Relaxed structures: Im-3m K(111) on Pmn21 Cu3PSe4(010)

2 cells of K(111) on 2 of Cu3PSe4(010), with [10-1] along [100]; the film is strained by +1.8% and −2.1% in the plane and +0.3% along its normal. The learned potential PET-MAD placed the film on the substrate, for up to three pairs of terminations. DFT then relaxed up to 6 Å on each side of the interface, with the rest of the substrate held and the rest of the film rigid, and the same atoms of each slab alone.

The interface (Cu48K16P16Se64), relaxed in r2SCAN+rVV10:
144
Lattice="0 7.6379 0 -12.713 0 0 0 0 50.4" pbc="T T F"
Se -7.018 2.011 7.507
Se -0.661 2.011 7.507
Se -7.027 5.642 7.515
Se -0.671 5.642 7.515
Cu -9.119 1.846 8.436
Cu -2.763 1.846 8.436
Se -10.398 3.816 8.408
Se -4.042 3.816 8.408
Cu -9.131 5.785 8.437
Cu -2.774 5.785 8.437
P -12.667 3.826 8.643
P -6.31 3.826 8.643
Cu -6.596 0.007 8.8
Cu -0.239 0.007 8.8
Se -10.415 -0.001 9.001
Se -4.058 -0.001 9.001
Cu -9.511 3.82 10.66
Cu -3.155 3.82 10.66
Se -7.106 3.821 10.78
Se -0.749 3.821 10.78
P -9.52 0.001 11.059
Se -7.252 0 11.094
P -3.164 0.001 11.059
Se -0.895 0 11.094
Cu -12.626 1.963 11.989
Cu -6.269 1.963 11.989
Cu -12.626 5.675 11.993
Cu -6.27 5.675 11.993
Se -10.257 1.857 12.082
Se -3.9 1.857 12.082
Se -10.257 5.781 12.082
Se -3.9 5.781 12.082
Se -7.079 1.962 14.24
Se -0.722 1.962 14.24
Se -7.079 5.676 14.24
Se -0.722 5.676 14.24
Cu -9.443 1.874 14.339
Cu -3.087 1.874 14.339
Cu -9.443 5.764 14.339
Cu -3.087 5.764 14.339
P -12.692 3.819 15.33
Se -10.425 3.819 15.285
P -6.335 3.819 15.33
Se -4.069 3.819 15.285
Cu -12.712 0 15.464
Se -10.313 0 15.523
Cu -6.355 0 15.464
Se -3.957 0 15.523
Se -7.135 3.819 17.438
Se -0.778 3.819 17.438
Cu -9.533 3.819 17.496
Cu -3.177 3.819 17.496
P -9.513 0 17.63
P -3.157 0 17.63
Se -7.247 0 17.676
Se -0.891 0 17.676
Cu -12.622 1.945 18.621
Cu -6.265 1.945 18.621
Cu -12.622 5.693 18.621
Cu -6.265 5.693 18.621
Se -10.257 1.857 18.721
Se -3.9 1.857 18.721
Se -10.257 5.781 18.721
Se -3.9 5.781 18.721
Se -7.079 1.962 20.879
Se -0.722 1.962 20.879
Se -7.079 5.676 20.879
Se -0.722 5.676 20.879
Cu -9.443 1.874 20.978
Cu -3.087 1.874 20.978
Cu -9.443 5.764 20.978
Cu -3.087 5.764 20.978
Se -10.425 3.819 21.924
Se -4.069 3.819 21.924
P -12.692 3.819 21.969
P -6.335 3.819 21.969
Cu -12.712 0 22.103
Cu -6.355 0 22.103
Se -10.313 0 22.162
Se -3.957 0 22.162
Cu -9.533 3.819 24.136
Se -7.135 3.819 24.077
Cu -3.177 3.819 24.136
Se -0.778 3.819 24.077
P -9.513 0 24.269
Se -7.247 0 24.315
P -3.157 0 24.269
Se -0.891 0 24.315
Cu -12.622 1.945 25.26
Cu -6.265 1.945 25.26
Cu -12.622 5.693 25.26
Cu -6.265 5.693 25.26
Se -10.257 1.857 25.36
Se -3.9 1.857 25.36
Se -10.257 5.781 25.36
Se -3.9 5.781 25.36
Se -7.132 1.924 27.483
Se -0.768 1.946 27.504
Se -7.096 5.693 27.463
Se -0.719 5.764 27.467
Cu -9.513 1.935 27.644
Cu -9.461 5.621 27.646
Cu -3.095 5.555 27.649
Cu -3.159 1.947 27.66
P -6.379 3.794 28.519
P -0.012 3.858 28.464
Cu -6.324 0.001 28.739
Se -10.301 7.599 28.728
Se -3.927 7.55 28.697
Se -10.445 3.792 28.825
Cu -12.705 0.085 28.928
Se -4.122 3.759 28.886
Se -1.02 4.084 30.411
Se -7.342 3.971 30.508
Cu -6.076 6.003 30.74
P -9.668 0.468 30.835
P -3.519 0.279 30.893
Se -7.186 0.374 30.996
Cu -12.424 5.971 31.013
Se -1.062 0.274 31.102
Cu -10.769 4.012 31.243
Cu -12.519 2.217 31.414
Cu -5.033 3.949 31.485
Cu -5.055 1.536 31.856
Se -3.989 6.029 32.148
Se -10.292 6.25 32.073
K -8.373 2.199 33.223
K -2.109 3.394 33.204
Se -11.405 3.001 33.347
K -7.38 5.646 33.5
Se -5.238 2.971 33.736
K -12.433 0.019 34.029
K -4.451 0.119 35.003
K -11.723 4.105 36.211
K -3.952 3.889 36.783
K -9.365 0.327 37.312
K -1.331 0.301 38.485
K -7.687 4.12 38.485
K -5.6 0.304 40.231
K -11.957 4.123 40.231
K -9.899 0.308 41.566
K -3.543 4.127 41.566
K -1.498 0.319 42.911
K -7.855 4.138 42.911

The strained slab of Im-3m K(111) alone (K16), relaxed in r2SCAN+rVV10:
16
Lattice="0 7.6379 0 -12.713 0 0 0 0 24" pbc="T T F"
K -9.675 0.374 6.899
K -3.319 4.193 6.899
K -1.277 0.363 8.197
K -7.634 4.182 8.197
K -5.58 0.359 9.611
K -11.937 4.178 9.611
K -9.847 0.358 11.322
K -3.491 4.177 11.322
K -1.381 0.357 12.675
K -7.738 4.176 12.675
K -5.651 0.36 14.421
K -12.008 4.179 14.421
K -9.95 0.364 15.756
K -3.594 4.183 15.756
K -1.549 0.375 17.101
K -7.906 4.194 17.101
